Relaxed structures from a DFT study of these cases:
- bulk monoclinic (P21/c) ZrO2; clamped to the polar phase's lattice in its (001) plane, twofold axis a along the polar phase's long axis
- bulk rock-salt TiN; stress-free
- a shorted capacitor of monoclinic (P21/c) ZrO2 (001) between Ti-ended TiN(111) electrodes; 8 cation planes thick, clamped to the polar phase's lattice, twofold axis a along the polar phase's long axis, rock-salt TiN strained to fit the film, abrupt single-domain model

They can include metastable forms, forms that only their symmetry keeps from distorting, and reference structures, such as a clean host or a free molecule. Many lattices were held, and may come from another functional. Learned potentials proposed many of the starting structures, and made any amorphous part.

A periodic stack of film and electrode (30 N, 96 O, 40 Ti and 48 Zr atoms), relaxed in r2SCAN+rVV10 with its third lattice vector free:
214
Lattice="5.2694 0 0 0 15.1772 0 -1.594 -3.9712 30.7431" pbc="T T T"
Zr 5.087 4.448 0.033
Zr 2.72 12.43 -0.003
Zr 2.871 7.434 0.152
O 1.683 9.011 0.55
O 1.628 14.074 0.493
O 1.704 4.023 0.623
O 3.91 0.94 1.07
O 4.037 5.98 1.122
O 3.925 11.003 1.107
O 1.29 11.417 1.318
O 1.304 1.298 1.454
O 1.458 6.44 1.457
O 4.003 3.433 1.616
O 3.829 13.455 1.722
O 3.851 8.407 1.829
Zr 2.488 -0.244 2.307
Zr 2.497 4.886 2.361
Zr 2.501 9.93 2.351
Zr 5.09 2.03 2.743
Zr -0.112 7.087 2.715
Zr 5.07 12.163 2.684
O 1.08 13.725 3.135
O 1.117 3.601 3.182
O 1.103 8.693 3.16
O 3.977 0.484 3.703
O 4.026 5.55 3.726
O 4.006 10.602 3.724
O 1.395 0.921 4.017
O 1.438 5.979 4.022
O 1.433 11.066 3.977
O 4.274 2.878 4.51
O 4.306 12.976 4.519
O 4.378 7.894 4.579
Zr 0.295 -0.609 4.972
Zr 0.303 4.464 4.984
Zr 0.312 9.53 4.972
Zr 2.904 1.599 5.368
Zr 2.946 6.674 5.376
Zr 2.926 11.722 5.367
O 1.704 3.227 5.783
O 1.763 8.321 5.753
O 1.725 13.359 5.76
O 4.049 0.067 6.35
O 4.054 5.119 6.367
O 4.059 10.186 6.361
O 1.347 0.526 6.638
O 1.352 5.593 6.633
O 1.353 10.658 6.627
O 3.656 2.4 7.235
O 3.667 12.526 7.232
O 3.649 7.452 7.259
Zr 2.47 4.053 7.621
Zr 2.478 9.113 7.619
Zr 2.472 14.169 7.619
Zr -0.161 1.196 8.014
Zr -0.155 6.251 8.018
Zr -0.158 11.312 8.014
O 1.006 2.855 8.385
O 1.008 7.918 8.377
O 1.019 12.967 8.388
O 3.982 -0.35 9.002
O 3.983 4.708 9.007
O 3.986 9.771 9.004
O 1.419 0.125 9.271
O 1.421 5.188 9.268
O 1.423 10.246 9.273
O 4.395 1.978 9.898
O 4.397 7.042 9.891
O 4.385 12.107 9.887
Zr 0.288 3.646 10.258
Zr 0.296 8.701 10.261
Zr 0.293 13.763 10.261
Zr 2.927 0.783 10.655
Zr 2.934 5.844 10.654
Zr 2.933 10.904 10.656
O 1.753 2.443 11.015
O 1.747 7.495 11.04
O 1.737 12.547 11.042
O 4.049 -0.763 11.647
O 4.05 4.303 11.642
O 4.057 9.369 11.637
O 1.342 -0.29 11.913
O 1.347 4.776 11.908
O 1.354 9.828 11.925
O 3.638 1.575 12.521
O 3.698 6.669 12.492
O 3.677 11.713 12.515
Zr 2.452 3.22 12.898
Zr 2.497 8.295 12.907
Zr 2.475 13.35 12.905
Zr -0.183 0.365 13.302
Zr -0.173 5.429 13.292
Zr -0.162 10.503 13.302
O 1.021 2.001 13.696
O 1.126 7.016 13.766
O 1.094 12.096 13.754
O 3.966 -1.171 14.298
O 3.959 3.916 14.253
O 4.005 8.974 14.257
O 1.392 -0.707 14.55
O 1.37 4.344 14.549
O 1.422 9.41 14.572
O 4.294 1.201 15.114
O 4.28 6.294 15.093
O 4.322 11.345 15.14
Zr 0.307 7.865 15.531
Zr 0.24 2.807 15.561
Zr 0.33 12.909 15.589
Zr 2.897 -0.036 15.924
Zr 2.898 5.01 15.912
Zr 2.91 10.139 15.967
O 1.547 1.486 16.446
O 1.573 11.619 16.55
O 1.391 6.46 16.66
O 3.938 3.455 16.817
O 4.091 8.594 16.821
O 4.11 -1.523 16.956
O 1.474 -1.109 17.168
O 1.359 3.913 17.154
O 1.485 8.956 17.205
O 3.716 0.883 17.725
O 3.689 5.87 17.652
O 3.77 10.995 17.783
Zr 2.528 2.46 18.121
Zr 0.306 5.445 18.243
Zr 2.665 7.506 18.341
Zr 2.681 12.642 18.277
Zr -0.067 -0.298 18.439
Zr -0.081 9.591 18.401
O 1.097 1.383 19.523
O 1.127 -1.654 19.715
O 3.561 9.087 19.711
O 1.049 10.731 19.71
O 3.624 2.976 19.785
O 1.011 4.303 19.793
Ti -0.715 -1.59 20.947
Ti 1.851 5.979 20.904
Ti -0.726 7.539 20.877
Ti 1.898 -0.092 20.964
Ti -0.664 1.443 20.985
Ti 1.865 2.932 21.007
Ti -0.708 4.415 21.011
Ti 1.917 9.08 20.953
Ti -0.746 10.542 21.02
Ti 1.83 12.07 21.035
N 2.792 7.51 22.048
N 2.787 -1.586 22.094
N 0.175 -0.093 22.106
N 2.808 1.424 22.079
N 0.138 2.946 22.125
N 2.763 4.475 22.07
N 0.147 5.996 22.051
N 0.135 9.043 22.074
N 2.76 10.568 22.107
N 0.118 12.088 22.124
Ti 3.676 6.006 23.229
Ti 0.992 7.52 23.222
Ti 1.033 -1.569 23.315
Ti 3.678 -0.07 23.273
Ti 1.021 1.437 23.295
Ti 3.671 2.937 23.282
Ti 1.03 4.478 23.273
Ti 3.646 9.017 23.261
Ti 1.012 10.545 23.302
Ti 3.672 12.082 23.287
N 1.904 -3.101 24.524
N -0.734 -1.588 24.534
N 1.912 -0.08 24.534
N -0.716 1.433 24.525
N 1.9 2.96 24.509
N -0.753 4.487 24.494
N 1.888 6 24.485
N -0.736 7.509 24.485
N 1.896 9.022 24.495
N -0.735 10.549 24.509
Ti 2.77 1.442 25.746
Ti 0.129 2.983 25.736
Ti 2.779 4.483 25.724
Ti 0.121 5.99 25.746
Ti 2.767 7.489 25.704
Ti 0.128 9.016 25.732
Ti 2.788 10.552 25.717
Ti 0.154 -3.097 25.758
Ti 2.808 -1.6 25.798
Ti 0.124 -0.085 25.79
N 3.664 -3.122 26.946
N 1.037 1.445 26.949
N 3.662 2.974 26.894
N 0.991 4.496 26.94
N 3.625 6.013 26.913
N 1.013 7.506 26.925
N 3.681 9.009 26.895
N 1.039 10.529 26.913
N 1.008 -1.59 26.971
N 3.653 -0.075 26.969
Ti -0.761 1.506 28.008
Ti 1.935 2.989 28.011
Ti -0.806 4.477 28.034
Ti 1.97 9.028 27.983
Ti -0.725 10.555 27.999
Ti 1.881 -3.16 28.067
Ti -0.743 -1.618 28.142
Ti 1.949 -0.058 28.115
Ti 1.902 6.012 28.055
Ti -0.754 7.511 28.071
O 2.789 1.618 29.225
O 0.177 2.944 29.234
O 0.237 -3.166 29.309
O 2.675 7.574 29.302
O 2.749 10.364 29.311
O 2.705 4.538 29.496
Zr -1.39 -3.674 30.62
Zr -1.398 6.22 30.578
Zr 1.136 -1.585 30.677
